Relaxed surfaces of Na2Si6O13 (C2/c)

Miller indices refer to the conventional cell with roughly a = 36.3 Å, b = 6.7 Å, c = 5.0 Å, beta = 91.5°. A slab's termination, or an adsorbate's site, needn't be the most stable one. Unless it was free, the lattice is the bulk crystal's, which may come from another functional.

A (100) slab (4 Na, 26 O and 12 Si atoms), relaxed in r2SCAN:
42
Lattice="5.0182 0 0 0 6.7286 0 0 0 30.4642" pbc="T T F"
Na 2.137 2.398 7.502
Na 4.646 4.331 7.502
O 4.438 2.146 7.632
O 1.928 4.583 7.632
O 1.269 0.395 8.283
O 3.778 6.334 8.283
Si 4.742 0.909 8.559
Si 2.233 5.82 8.559
O 4.601 1.238 10.154
O 2.092 5.491 10.154
O 1.375 3.02 10.867
O 3.884 3.708 10.867
Si 4.895 2.472 11.144
Si 2.386 4.256 11.144
O 4.72 1.974 12.663
O 2.211 4.754 12.663
O 1.482 0.352 13.734
O 3.991 6.377 13.734
Si 4.992 0.911 13.842
Si 2.482 5.818 13.842
O 4.787 1.682 15.232
O 2.278 5.046 15.232
Si 4.583 2.454 16.622
Si 2.074 4.275 16.622
O 3.074 3.013 16.73
O 0.565 3.716 16.73
O 4.855 1.39 17.801
O 2.346 5.339 17.801
Si 4.679 0.892 19.32
Si 2.17 5.837 19.32
O 3.181 0.344 19.597
O 0.672 6.385 19.597
O 4.974 2.126 20.31
O 2.465 4.602 20.31
Si 4.832 2.456 21.906
Si 2.323 4.273 21.906
O 3.287 2.969 22.181
O 0.778 3.759 22.181
O 0.119 1.219 22.833
O 2.628 5.51 22.833
Na 2.419 0.966 22.962
Na 4.928 5.762 22.962

A (11-1) slab (12 Na, 78 O and 36 Si atoms), relaxed in r2SCAN with the first 44 atoms held:
126
Lattice="8.3939 0 0 -2.973 17.8488 0 0 0 26.7905" pbc="T T F"
O 5.136 6.502 11.416
O 2.072 9.498 11.369
O 6.222 12.331 11.706
Na -1.196 15.813 11.849
O 1.938 14.915 12.065
O 1.915 0.253 12.168
Si 5.713 1.201 12.293
O 6.088 2.771 12.531
Si 1.392 3.783 12.643
Na 4.029 15.742 12.612
O 6.86 0.201 12.723
O 1.923 5.271 12.94
Si 1.608 9.254 12.894
O -0.002 9.352 12.946
O 2.545 2.726 13.016
Si 5.555 6.46 12.974
O 4.358 0.859 13.16
Si 2.741 1.117 13.202
Si 5.735 11.935 13.198
O 6.563 5.241 13.269
O 4.137 12.186 13.275
O 2.104 7.815 13.395
O 6.301 7.815 13.395
O 0.071 3.443 13.516
O 6.039 10.389 13.521
Si 6.866 3.695 13.592
Si 1.467 14.512 13.588
O -0.15 14.77 13.631
O 4.21 6.277 13.845
Si -1.347 9.169 13.817
O 1.663 12.903 13.774
Si 2.6 6.375 13.896
O 2.285 10.358 13.851
Si 2.816 11.847 14.147
O 5.742 15.428 14.067
Na -2.794 17.736 14.178
O -1.88 12.859 14.26
Si -1.505 14.428 14.498
O 2.293 15.377 14.623
O 2.27 0.715 14.725
Na 2.431 17.665 14.942
O 6.38 3.298 15.084
O 2.136 6.132 15.421
O -0.928 9.128 15.375
Na 2.738 15.79 7.542
O 0.821 13.269 7.768
O 4.976 15.321 8.112
O 5.067 0.077 8.239
Na -1.105 14.826 8.198
O 0.676 3.268 8.506
O 7.053 7.005 8.565
O 5.208 2.74 8.684
Si 0.433 1.713 8.785
O 1.551 0.709 8.981
O 3.103 9.794 9.046
Si 5.679 1.177 9.121
O 7.334 1.342 9.094
Si 0.489 12.492 9.072
Si 4.575 4.063 9.184
O 1.016 5.751 9.232
O 5.449 5.319 9.301
O 0.973 8.275 9.335
O 0.728 10.849 9.283
O -1.162 12.616 9.302
O 3.028 4.11 9.374
Si 0.002 7.012 9.452
Si 4.572 9.527 9.502
Si 1.408 4.265 9.581
O 5.053 8.065 9.563
Si 4.522 14.866 9.556
O 4.67 13.184 9.718
O 2.871 15.08 9.68
Si 1.628 9.665 9.799
O 5.538 10.689 9.826
Si 6.042 6.763 10.01
Na 0.326 17.657 9.965
Si 5.917 12.304 10.129
O 0.245 15.503 10.078
O 1.242 13.052 10.415
Si 1.522 14.663 10.49
O 5.273 1.123 10.699
O -0.864 6.846 10.839
O 5.254 15.554 10.801
O 1.026 3.719 11.039
Na -2.947 17.741 10.976
O 3.182 11.911 15.751
Na 4.182 15.737 15.814
O 7.348 0.075 15.989
O 5.072 8.784 15.952
O -1.065 14.507 16.091
Si 2.686 0.967 16.3
O 2.966 2.577 16.375
O 3.963 0.127 16.713
Si 6.685 3.326 16.662
Si 6.56 8.866 16.781
Na 0.909 15.821 16.825
O 7.064 4.941 16.965
Si 2.58 5.965 16.991
O 1.337 0.549 17.11
O 7.932 2.446 17.072
Si 8.08 0.763 17.234
O -0.845 7.564 17.228
Si 2.8 11.365 17.209
Si -0.364 6.102 17.288
Si 4.206 8.617 17.338
O 1.18 11.519 17.416
O 5.37 3.013 17.489
O 3.48 4.78 17.508
O 3.235 7.354 17.455
O -1.241 10.311 17.489
O 3.192 9.878 17.558
Si -0.367 11.566 17.607
Si 3.719 3.138 17.718
O 1.105 5.836 17.745
O 5.268 14.288 17.696
Si -1.471 14.453 17.669
O 2.657 14.921 17.81
Si 3.775 13.917 18.005
O -1 12.889 18.106
O 5.549 8.624 18.225
O 3.532 12.362 18.284
Na 5.313 0.804 18.593
O -0.859 15.552 18.552
O 7.625 0.309 18.678
O 3.387 2.361 19.023
Na -1.503 17.689 19.248

A (110) slab (16 Na, 104 O and 48 Si atoms), relaxed in r2SCAN with the first 58 atoms held:
168
Lattice="10.0364 0 0 -0.4618 18.0888 0 0 0 28.0896" pbc="T T F"
O 4 11.38 11.763
O 9.019 11.38 11.763
Si -0.272 16.724 12.05
Si 4.746 16.724 12.05
Si 2.155 5.805 12.282
Si 7.174 5.805 12.282
O 1.491 11.513 12.467
O 6.509 11.513 12.467
O 2.588 2.247 12.619
O 7.606 2.247 12.619
O 4.596 15.233 12.695
O 9.614 15.233 12.695
Na 4.936 2.104 12.824
Na 9.954 2.104 12.824
O 0.644 5.649 12.841
O 5.663 5.649 12.841
Si -0.021 11.515 13.026
Si 4.997 11.515 13.026
O 4.478 17.892 13.082
O 9.496 17.892 13.082
Na 2.591 0.012 13.22
Na 7.609 0.012 13.22
O 3.154 5.785 13.558
O 8.172 5.785 13.558
O -0.299 12.877 13.838
O 4.72 12.877 13.838
Si 4.664 6.135 14.021
Si 9.683 6.135 14.021
O -0.231 10.296 14.045
O 4.787 10.296 14.045
Si -0.108 14.457 14.068
Si 4.91 14.457 14.068
O -0.163 7.715 14.252
O 4.855 7.715 14.252
O 1.403 14.807 14.532
O 6.421 14.807 14.532
Na 2.427 2.491 14.87
Na 7.445 2.491 14.87
O 0.079 2.7 15.008
O 5.097 2.7 15.008
Si 4.578 9.077 15.064
Si 9.596 9.077 15.064
O 3.912 14.943 15.248
O 8.93 14.943 15.248
Na 0.082 0.399 15.266
Na 5.1 0.399 15.266
O -0.04 5.359 15.394
O 4.979 5.359 15.394
O 2.431 0.256 15.471
O 7.449 0.256 15.471
O 3.065 9.079 15.623
O 8.083 9.079 15.623
Si 2.401 14.786 15.808
Si 7.419 14.786 15.808
Si 4.829 3.868 16.039
Si 9.847 3.868 16.039
O 0.556 9.212 16.326
O 5.574 9.212 16.326
O -0.132 6.554 7.408
O 4.685 7.341 7.728
Si 4.314 5.745 7.757
O 2.477 13.621 7.76
O 6.532 12.796 7.85
Na 0.693 14.939 7.906
Na 7.74 1.412 8.226
O 0.152 2.575 8.161
O 5.37 2.018 8.276
O 5.383 10.201 8.531
O 9.081 13.593 8.549
Na 1.734 1.014 8.563
Na 4.603 17.825 8.675
Si 5.189 8.545 8.808
Si 5.682 11.805 8.836
O 1.934 16.941 8.848
O 4.79 4.667 8.877
Si 7.588 13.544 8.913
Si 0.151 6.575 8.965
O 6.84 17.378 8.966
O 6.641 7.941 9.115
Si 2.9 13.305 9.243
O 1.623 7.312 9.271
O 4.438 12.66 9.331
Si 4.865 2.994 9.386
Si 9.897 3.347 9.5
O 0.023 5.008 9.51
O 7.019 14.815 9.749
O 9.165 7.551 9.828
O 4.061 8.35 9.933
O 3.369 2.591 9.975
O 8.422 2.749 10.018
O 6.998 12.023 9.986
O 2.096 12.124 10.016
O 2.603 14.662 10.136
Si 2.327 16.29 10.232
Si 7.242 16.428 10.167
Si 7.728 8.071 10.306
Si 2.491 8.157 10.358
O 0.839 2.784 10.725
O 5.814 2.905 10.738
O 2.054 9.659 10.731
O 8.757 16.694 10.748
O 3.784 16.878 10.737
O 7.549 9.611 10.762
Si 2.38 3.014 11.233
Si 7.378 3.044 11.246
Si 2.451 11.153 11.234
O 2.566 4.64 11.274
O 7.586 4.656 11.291
Si 7.528 11.111 11.291
O 1.285 16.72 11.456
O 6.293 16.748 11.489
O 7.257 7.244 11.586
O 2.402 7.277 11.69
O 7.154 13.285 16.307
O 8.301 3.844 16.603
O 3.274 3.868 16.631
O 2.08 13.42 16.612
Si 2.111 9.466 16.836
Si 7.064 9.477 16.812
O 7.071 15.929 16.833
O 2.001 15.979 16.787
Si 7.25 17.558 16.836
Si 2.195 17.585 16.864
O 2.554 10.977 17.194
O 5.839 3.908 17.342
O 8.813 17.73 17.32
O 0.776 3.742 17.354
O 6.977 10.948 17.434
O 3.745 17.783 17.381
Si 7.247 12.512 17.689
Si 2.445 12.444 17.842
Si 7.354 4.18 17.923
Si 2.24 4.323 17.853
O 2.003 5.962 17.93
O 2.458 8.541 18.094
O 7.628 8.561 18.102
O 8.821 12.537 18.062
O 6.226 17.898 18.058
O 1.205 17.987 18.138
O 7.585 5.793 18.337
O 3.747 13.082 18.541
O 4.805 15.609 18.607
Si 4.776 17.273 18.595
O 0.139 7.906 18.743
O 6.311 13.281 18.744
Si -0.315 17.622 18.696
Si 1.693 7.308 18.835
O 1.252 12.222 18.942
O 7.758 3.243 19.133
O 2.628 3.673 19.239
Si 7.039 7.075 19.177
Si 8.961 8.794 19.247
Si 4.907 14.058 19.194
O -0.35 15.942 19.197
Si -0.298 12.016 19.262
Na -0.035 2.796 19.418
Na 3.306 1.499 19.529
O 9.306 10.399 19.535
O 5.548 7.029 19.551
O 9.682 0.52 19.798
Na 7.32 1.131 19.874
O 4.466 18.054 19.923
Na 3.899 5.668 20.173
O 8.098 7.824 20.243
O 2.123 6.992 20.315
O 9.451 13.278 20.35
Si 9.176 14.897 20.336
O 4.841 14.151 20.775

A (110) slab (16 Na, 104 O and 48 Si atoms), relaxed in r2SCAN with the first 58 atoms held:
168
Lattice="10.0364 0 0 -0.4618 18.0888 0 0 0 28.0896" pbc="T T F"
O 4 11.38 11.763
O 9.019 11.38 11.763
Si -0.272 16.724 12.05
Si 4.746 16.724 12.05
Si 2.155 5.805 12.282
Si 7.174 5.805 12.282
O 1.491 11.513 12.467
O 6.509 11.513 12.467
O 2.588 2.247 12.619
O 7.606 2.247 12.619
O 4.596 15.233 12.695
O 9.614 15.233 12.695
Na 4.936 2.104 12.824
Na 9.954 2.104 12.824
O 0.644 5.649 12.841
O 5.663 5.649 12.841
Si -0.021 11.515 13.026
Si 4.997 11.515 13.026
O 4.478 17.892 13.082
O 9.496 17.892 13.082
Na 2.591 0.012 13.22
Na 7.609 0.012 13.22
O 3.154 5.785 13.558
O 8.172 5.785 13.558
O -0.299 12.877 13.838
O 4.72 12.877 13.838
Si 4.664 6.135 14.021
Si 9.683 6.135 14.021
O -0.231 10.296 14.045
O 4.787 10.296 14.045
Si -0.108 14.457 14.068
Si 4.91 14.457 14.068
O -0.163 7.715 14.252
O 4.855 7.715 14.252
O 1.403 14.807 14.532
O 6.421 14.807 14.532
Na 2.427 2.491 14.87
Na 7.445 2.491 14.87
O 0.079 2.7 15.008
O 5.097 2.7 15.008
Si 4.578 9.077 15.064
Si 9.596 9.077 15.064
O 3.912 14.943 15.248
O 8.93 14.943 15.248
Na 0.082 0.399 15.266
Na 5.1 0.399 15.266
O -0.04 5.359 15.394
O 4.979 5.359 15.394
O 2.431 0.256 15.471
O 7.449 0.256 15.471
O 3.065 9.079 15.623
O 8.083 9.079 15.623
Si 2.401 14.786 15.808
Si 7.419 14.786 15.808
Si 4.829 3.868 16.039
Si 9.847 3.868 16.039
O 0.556 9.212 16.326
O 5.574 9.212 16.326
O 9.864 6.572 7.418
Si 4.409 5.726 7.705
O 4.705 7.339 7.716
O 6.535 12.795 7.849
O 2.475 13.61 7.76
Na 0.699 14.941 7.902
Na 7.746 1.416 8.224
O 0.146 2.572 8.159
O 5.376 2.019 8.278
O 5.391 10.2 8.527
Na 1.727 1.011 8.571
O 9.081 13.598 8.55
Na 4.603 17.83 8.677
Si 5.194 8.542 8.801
Si 5.684 11.802 8.833
O 1.932 16.935 8.848
O 4.8 4.67 8.882
Si 7.588 13.541 8.917
Si 0.14 6.577 8.97
O 6.841 17.376 8.966
O 6.643 7.938 9.122
Si 2.9 13.302 9.245
O 1.613 7.314 9.263
O 4.44 12.659 9.327
Si 4.87 2.998 9.387
Si 9.897 3.347 9.498
O 0.024 5.006 9.512
O 7.02 14.814 9.75
O 9.163 7.548 9.851
O 4.054 8.352 9.914
O 3.373 2.593 9.974
O 8.424 2.749 10.02
O 7 12.027 9.986
O 2.097 12.119 10.015
O 2.605 14.657 10.141
Si 2.328 16.284 10.233
Si 7.243 16.427 10.168
Si 7.725 8.072 10.315
Si 2.487 8.153 10.348
O 0.843 2.778 10.719
O 5.816 2.903 10.74
O 2.054 9.655 10.734
O 8.757 16.694 10.748
O 3.784 16.877 10.737
O 7.546 9.614 10.763
Si 2.381 3.013 11.231
Si 7.379 3.045 11.246
Si 2.451 11.148 11.235
O 2.564 4.638 11.276
O 7.587 4.658 11.29
Si 7.528 11.112 11.292
O 1.284 16.719 11.455
O 6.293 16.749 11.488
O 7.249 7.249 11.596
O 2.406 7.272 11.68
O 7.153 13.287 16.311
O 8.301 3.844 16.604
O 3.274 3.867 16.633
O 2.076 13.42 16.609
Si 2.111 9.467 16.835
Si 7.064 9.48 16.811
O 7.07 15.929 16.831
O 2.002 15.98 16.787
Si 7.25 17.557 16.836
Si 2.196 17.586 16.864
O 2.554 10.978 17.189
O 5.839 3.908 17.343
O 8.814 17.728 17.32
O 0.777 3.743 17.354
O 6.976 10.95 17.435
O 3.745 17.786 17.382
Si 7.245 12.515 17.695
Si 2.443 12.444 17.838
Si 7.353 4.181 17.923
Si 2.239 4.328 17.852
O 2.003 5.965 17.926
O 2.457 8.543 18.095
O 7.627 8.562 18.102
O 8.818 12.538 18.068
O 6.226 17.898 18.058
O 1.206 17.989 18.137
O 7.584 5.794 18.337
O 3.747 13.082 18.532
O 4.804 15.608 18.603
Si 4.777 17.271 18.594
O 0.137 7.903 18.745
Si -0.313 17.618 18.695
Si 1.693 7.31 18.834
O 6.308 13.282 18.75
O 1.253 12.221 18.939
O 7.758 3.244 19.134
O 2.628 3.677 19.239
Si 7.039 7.078 19.174
Si 8.961 8.796 19.248
Si 4.901 14.059 19.193
O -0.343 15.941 19.196
Si -0.297 12.019 19.265
Na -0.034 2.792 19.414
Na 3.312 1.499 19.524
O 5.547 7.029 19.547
O 9.308 10.399 19.537
O 9.681 0.518 19.795
Na 7.319 1.126 19.875
O 4.47 18.054 19.923
Na 3.895 5.668 20.177
O 8.097 7.826 20.243
O 2.124 7.001 20.317
O 9.464 13.278 20.354
Si 9.24 14.906 20.371
O 4.82 14.141 20.774

A (001) slab (12 Na, 78 O and 36 Si atoms), relaxed in r2SCAN with the first 66 atoms held:
126
Lattice="6.7286 0 0 -3.3643 17.7792 0 0 0 30.8818" pbc="T T F"
Na 1.041 1.197 11.733
O 5.323 6.444 11.678
O -1.682 9.02 11.679
O -1.959 11.595 11.679
O -1.274 14.125 11.737
Si 4.282 2.334 11.811
O -2.149 16.668 11.789
Si -0.885 4.94 11.907
Si 4.272 7.638 11.924
O 0.358 10.529 12.427
O 3 13.383 12.441
O 0.367 15.992 12.521
O 3.731 2.113 13.344
O -0.365 4.722 13.424
O 3.722 7.576 13.439
Si 0.907 10.467 13.941
Si 2.479 13.165 13.958
O 1.216 1.437 14.076
O 2.09 3.98 14.128
Si 0.918 15.771 14.054
Na -2.323 16.908 14.132
Na 5.687 1.262 14.241
O 1.405 6.51 14.186
O 1.682 9.085 14.187
O 1.959 11.661 14.188
O 1.274 14.19 14.246
Si 2.446 2.399 14.319
O 2.149 16.733 14.298
Si 0.885 5.005 14.416
Si 2.457 7.704 14.432
O -0.358 10.595 14.935
O 3.729 13.448 14.949
O -0.367 16.057 15.029
O 2.997 2.179 15.853
O 0.365 4.787 15.933
O 3.006 7.641 15.947
Si -0.907 10.532 16.45
Si -2.479 13.23 16.466
O 5.513 1.502 16.584
O 4.639 4.045 16.636
Si -0.918 15.836 16.563
Na 2.323 16.974 16.641
Na 1.041 1.327 16.749
O 5.323 6.575 16.694
O -1.682 9.15 16.695
O -1.959 11.726 16.696
Si 4.282 2.465 16.828
O -1.274 14.255 16.754
O -2.149 16.799 16.806
Si -0.885 5.071 16.924
Si 4.272 7.769 16.94
O 0.358 10.66 17.443
O 3 13.514 17.457
O 0.367 16.122 17.537
O 3.731 2.244 18.361
O -0.365 4.852 18.441
O 3.722 7.706 18.455
Si 0.907 10.597 18.958
Si 2.479 13.295 18.974
O 1.216 1.567 19.092
O 2.09 4.11 19.145
Si 0.918 15.901 19.071
Na -2.323 17.039 19.149
O 1.405 6.64 19.202
O 1.682 9.215 19.203
O 1.959 11.791 19.204
O 3.48 1.522 8.33
O 1.749 11.537 8.322
Na 5.593 2.239 8.526
O -0.475 4.363 8.48
Na -2.267 17.185 8.955
O 1.329 6.277 9.055
O 2.159 3.807 9.183
O 1.724 8.946 9.154
Si 2.407 2.144 9.294
O 0.948 1.474 9.391
Si 0.766 4.593 9.36
Si 1.233 10.459 9.475
O 1.162 13.754 9.512
O 2.409 16.181 9.487
Si 2.262 12.55 9.551
Si 1.144 15.348 9.617
Si 2.019 7.479 9.685
O -0.321 10.398 9.912
O 3.703 13.189 9.896
O -0.309 15.849 10.017
O 2.024 11.327 10.633
O 3.006 2.008 10.891
O 3.009 7.513 10.892
O 0.432 4.773 10.983
Si -0.914 10.403 11.449
Si -2.473 13.099 11.462
O 4.627 3.942 11.637
Si -0.94 15.722 11.583
Na 2.368 17.095 11.687
O 5.57 1.435 11.753
O 2.206 16.8 19.128
Na 5.732 1.14 19.195
O 1.263 14.294 19.244
Si 2.425 2.514 19.299
Si 0.891 5.136 19.419
Si 2.45 7.832 19.433
O 3.797 13.463 19.899
O -0.355 10.722 19.99
O -0.358 16.227 19.991
O 5.388 6.908 20.249
O 3.055 2.386 20.864
O 0.338 5.046 20.985
O 3.043 7.838 20.97
Si -1.346 10.757 21.197
Si 4.509 2.888 21.265
Si 5.627 5.685 21.331
O 5.773 2.054 21.395
O 4.526 4.481 21.37
Si 4.598 7.777 21.407
Si 4.131 13.643 21.522
O -2.416 16.762 21.491
Si -0.958 16.091 21.588
O -1.64 9.289 21.728
O -1.206 14.428 21.699
O -2.035 11.958 21.827
Na 1.097 1.05 21.926
O 2.889 13.873 22.402
Na 2.228 15.996 22.356
O 5.113 6.698 22.56
O 0.116 16.713 22.552

A (111) slab (12 Na, 78 O and 36 Si atoms), relaxed in r2SCAN with the first 44 atoms held:
126
Lattice="8.3939 0 0 2.4208 17.932 0 0 0 26.5975" pbc="T T F"
O 5.136 8.579 11.213
Na 3.179 2.215 11.397
O 0.987 5.742 11.518
Si 9.861 16.873 11.542
O 8.243 17.134 11.526
O 5.27 3.144 11.745
Si 5.735 14.273 11.737
O 4.137 14.536 11.756
O 5.742 17.873 11.804
Si 1.608 11.593 12.04
O 8.392 11.7 12.068
O 10.057 15.346 12.083
Na 8.404 2.317 12.157
O 8.266 0.015 12.357
O 6.039 12.839 12.398
Si 6.889 16.994 12.447
O 6.513 15.411 12.566
Si 5.555 8.887 12.741
O 2.285 12.883 12.726
Si 2.816 14.4 12.682
O 2.104 10.302 12.85
O 6.301 10.302 12.85
Si 1.392 6.203 13.017
O 1.923 7.721 12.974
Si 7.047 11.716 12.958
O 6.088 5.192 13.134
O 1.915 2.656 13.342
Si 5.713 3.609 13.252
O 6.563 7.765 13.302
Na 1.777 0.354 13.543
O 2.545 5.257 13.617
O 4.21 8.903 13.631
Si 2.6 9.01 13.659
O 6.86 2.73 13.895
O 8.465 6.067 13.944
Si 6.866 6.33 13.962
O 7.332 17.459 13.954
O 4.358 3.469 14.174
Si 2.741 3.73 14.158
O 3.222 14.861 14.181
Na 7.002 0.456 14.302
O 7.466 12.024 14.486
O 2.136 9.114 15.2
Na 8.573 2.749 15.384
O 2.684 16.423 7.511
Na 6.416 1.732 7.568
O 3.923 4.921 7.577
O 8.494 2.388 7.784
O 7.013 13.618 7.82
Si 4.642 10.87 7.904
O 4.633 14.731 7.965
O 8.546 17.404 7.978
Na 2.899 2.978 8.063
O 2.975 10.684 8.098
Si 4.162 16.253 8.056
O 9.206 12.205 8.305
Si 8.512 13.599 8.275
O 9.331 14.873 8.544
Si 9.722 16.543 8.476
O 5.053 17.341 8.632
Si 5.622 13.69 8.736
O 4.926 12.272 8.817
Si 4.354 5.532 8.935
O 4.717 7.163 8.947
O 5.314 9.73 8.871
O 9.072 9.747 9.048
Si 1.726 11.012 9.005
O 0.677 4.641 9.112
Si 8.695 2.995 9.222
O 4.853 2.295 9.295
O 1.305 7.173 9.363
Si 8.621 8.276 9.357
Na 4.593 0.094 9.581
O 7.124 8.012 9.611
O 5.622 4.848 9.712
Si 5.478 8.342 9.665
O 10.366 16.823 9.946
Si 1.545 5.612 10.016
O 1.464 2.347 10.106
O 3.122 5.421 10.062
O 6.17 14.256 10.141
O 7.329 2.917 10.172
Si 5.74 3.288 10.169
Na 1.496 0.181 10.498
O 2.07 11.485 10.481
O 6.382 6.341 15.517
Si 6.857 17.307 15.546
O 5.259 17.639 15.508
O 0.362 0.485 15.561
O 9.484 15.017 15.62
O 2.217 3.763 15.727
Si 2.689 14.821 15.728
O 7.875 8.257 15.906
O 6.993 15.736 15.929
Si 6.991 12.166 16.049
O 5.392 12.349 16.012
Na 5.485 2.661 16.229
O 5.304 0.376 16.419
O 3.029 13.401 16.383
Si 3.867 17.601 16.411
O 3.391 16.028 16.521
Si 2.532 9.538 16.709
O 3.378 10.868 16.736
O 7.756 13.383 16.746
Si 8.213 14.941 16.678
O 7.39 10.801 16.799
Si 7.008 7.162 16.908
Si 4.082 12.325 16.995
Si 8.012 9.362 17.115
O 7.35 3.436 17.168
O 3.079 5.714 17.192
Si 2.754 4.07 17.252
O 3.513 8.327 17.274
Si 4.084 6.882 17.389
O 8.117 6.068 17.537
O 9.573 9.569 17.565
Si 8.313 4.518 17.657
O 5.559 6.619 17.746
Na 9.688 17.608 17.682
O 3.9 3.165 17.753
O 1.611 0.264 17.874
O 8.637 15.648 18.028
O 7.126 8.426 18.095
Na 3.683 0.996 18.223
O 1.37 4.099 18.162
O 4.456 12.554 18.518

A (111) slab (20 Na, 130 O and 60 Si atoms), relaxed in r2SCAN:
210
Lattice="8.3939 0 0 2.4208 17.932 0 0 0 34.0406" pbc="T T F"
Na 6.318 5.425 7.179
O 7.459 16.946 7.699
O 8.374 5.652 7.84
O 5.346 10.409 7.875
O 5.294 3.532 7.957
O 3.018 14.56 7.965
Na 3.226 2.437 8.064
O 2.674 0.28 8.379
Na 7.563 2.769 8.541
Si 6.116 17.092 8.634
O 7.374 11.991 8.697
O 7.242 0.4 8.821
Si 8.623 17.2 8.845
Si 5.818 11.622 8.88
O 4.972 13.015 8.872
Si 4.338 14.466 8.932
O 5.429 15.608 8.924
O 1.177 7.862 8.955
Si 8.969 6.318 9.125
Si 10.249 14.5 9.123
O 3.376 9.219 9.196
Si 4.943 9.478 9.219
O 9.234 15.697 9.155
O 5.379 5.695 9.413
O 9.457 10.462 9.441
O 9.623 13.072 9.384
Si 5.245 4.023 9.478
O 5.824 8.191 9.523
O 1.264 2.886 9.638
Si 1.86 9.059 9.739
Si 8.637 11.804 9.698
Na 0.934 0.658 9.754
O 1.79 5.515 9.881
O 7.246 17.359 9.981
O 3.743 3.715 10.121
O 5.427 10.731 10.204
Si 2.146 4.001 10.348
O 7.803 6.574 10.272
Si 6.218 6.771 10.26
O 3.189 14.664 10.278
O 6.349 3.419 10.442
O 8.05 11.893 11.192
O 1.946 8.891 11.348
Na 8.158 2.734 11.562
O 5.267 17.586 11.598
Si 6.88 17.409 11.671
O 5.798 6.771 11.829
O 9.647 14.939 11.918
O 0.337 0.408 12.02
O 1.935 3.889 11.986
Si 2.839 14.714 11.982
O 7.201 15.855 12.073
Na 5.173 2.904 12.273
O 5.582 12.38 12.26
O 5.198 0.559 12.513
Si 7.166 12.158 12.524
O 3.162 13.266 12.519
O 3.421 10.724 12.569
Si 3.955 17.511 12.592
O 3.669 15.869 12.654
Si 2.492 9.405 12.775
Si 8.309 14.998 12.858
Si 4.166 12.082 12.992
O 7.357 8.315 13.249
O 7.757 13.521 13.155
Si 6.572 6.893 13.251
Si 2.502 4.208 13.478
O 3.046 5.752 13.511
O 3.423 8.328 13.498
O 7.315 10.938 13.541
Na 7.145 0.832 13.65
O 7.135 3.121 13.646
O 7.634 5.739 13.603
O 9.606 9.717 13.714
Si 8.023 9.561 14.005
O 3.612 3.226 14.058
O 4.425 17.894 14.11
Si 7.927 4.303 14.336
Si 3.765 6.961 14.276
O 8.721 15.666 14.265
O 1.162 4.141 14.439
O 5.38 6.825 14.356
Na 4.027 0.987 14.527
O 4.391 12.184 14.573
Na 5.472 3.248 15.53
O 8.253 0.208 15.627
O 7.748 9.386 15.578
Si 3.901 17.911 15.681
O 3.239 7.049 15.809
Si 8.177 15.398 15.785
O 6.579 15.661 15.762
O 7.448 4.374 15.917
O 5.772 0.969 16.065
Si 4.001 12.566 16.09
O 2.4 12.738 16.174
O 8.43 13.862 16.205
Na 2.351 3.375 16.291
O 4.101 16.394 16.252
O 2.298 1.065 16.492
Si 6.95 0.075 16.634
O 4.764 13.897 16.55
Si 5.283 15.411 16.711
O 8.961 16.417 16.738
O 4.498 11.37 17.02
O 8.695 11.37 17.02
Si 9.393 12.818 16.969
Si 7.997 9.922 17.072
O 8.429 6.323 17.302
Si 3.713 7.329 17.329
Si 8.019 4.733 17.406
O 4.277 3.743 17.549
O 4.232 8.843 17.49
Na 4.224 1.433 17.75
O 4.894 6.346 17.789
O 8.959 8.878 17.835
O 6.595 10.002 17.866
O 0.803 3.839 17.976
Si 4.995 10.174 17.951
O 7.52 0.434 18.124
O 5.756 15.691 18.231
O 2.417 7.079 18.278
Si 9.212 7.342 18.256
O 6.715 4.6 18.414
Si 5.094 4.829 18.359
Na 1.102 1.56 18.511
O 9.642 13.354 18.463
Na 2.547 3.821 19.513
O 4.604 10.556 19.468
O 5.412 0.667 19.602
Si 7.042 0.505 19.705
O 3.616 15.916 19.684
O 8.668 7.075 19.776
Si 5.231 15.779 19.765
O 4.57 4.846 19.931
O 2.963 1.582 19.983
Si 9.366 13.179 20.036
O 7.783 13.023 20.327
O 7.834 1.687 20.395
Na 7.824 3.976 20.391
O 9.756 17.001 20.437
O 1.681 11.803 20.5
O 5.572 14.412 20.542
O 5.949 16.988 20.53
Si 4.072 0.6 20.563
O 10.033 14.425 20.792
Si 2.423 15.847 20.79
O 9.632 9.219 20.886
Si 4.83 10.658 21.049
Si 9.081 7.742 21.182
Si 6.503 13.335 21.266
Si 5.041 5.229 21.448
O 5.326 6.871 21.387
O 1.376 4.249 21.528
O 5.834 9.474 21.522
Si 1.83 10.582 21.517
O 5.574 12.017 21.472
Na 1.402 1.905 21.768
O 3.414 10.36 21.781
O 6.238 4.4 22.021
O 1.795 6.885 21.968
O 4.639 0.919 22.055
O 7.742 7.801 22.123
Si 6.156 8.026 22.058
O 3.197 15.969 22.211
O 3.729 5.155 22.442
Si 2.116 5.331 22.37
Na 6.811 2.074 22.478
O 7.049 13.85 22.692
O 9.339 10.847 22.849
O 0.225 1.389 23.599
Si 4.428 0.807 23.693
O 5.806 8.077 23.762
O 3.569 12.009 23.837
Si 2.777 15.969 23.78
O 9.586 16.167 23.769
O 2.832 1.093 23.919
O 1.75 5.382 24.059
O 7.205 17.225 24.159
Na 5.641 4.15 24.287
Si 8.752 10.936 24.342
Si 7.135 13.681 24.301
O 5.311 1.922 24.403
O 3.172 14.549 24.517
Si 1.33 0.785 24.562
O 7.933 12.278 24.599
O 3.617 17.045 24.627
O 7.766 9.668 24.657
Si 4.053 13.262 24.822
O 5.619 13.521 24.845
O 8.156 7.043 24.886
Si 7.141 8.24 24.917
Si 8.421 16.422 24.915
O 3.567 7.132 25.117
Si 4.658 8.274 25.109
O 7.818 14.878 25.086
O 7.726 4.408 25.22
Si 8.766 5.54 25.196
O 4.024 9.726 25.169
Si 3.178 11.118 25.161
O 1.621 10.75 25.344
Si 2.88 5.649 25.407
Na 7.405 2.039 25.5
O 3.901 4.528 25.662
Na 3.349 2.371 25.977
O 1.28 1.276 26.083
O 5.977 8.181 26.075
O 3.65 12.331 26.165
O 9.015 17.088 26.2
O 1.537 5.795 26.342
Na 2.678 17.315 26.861
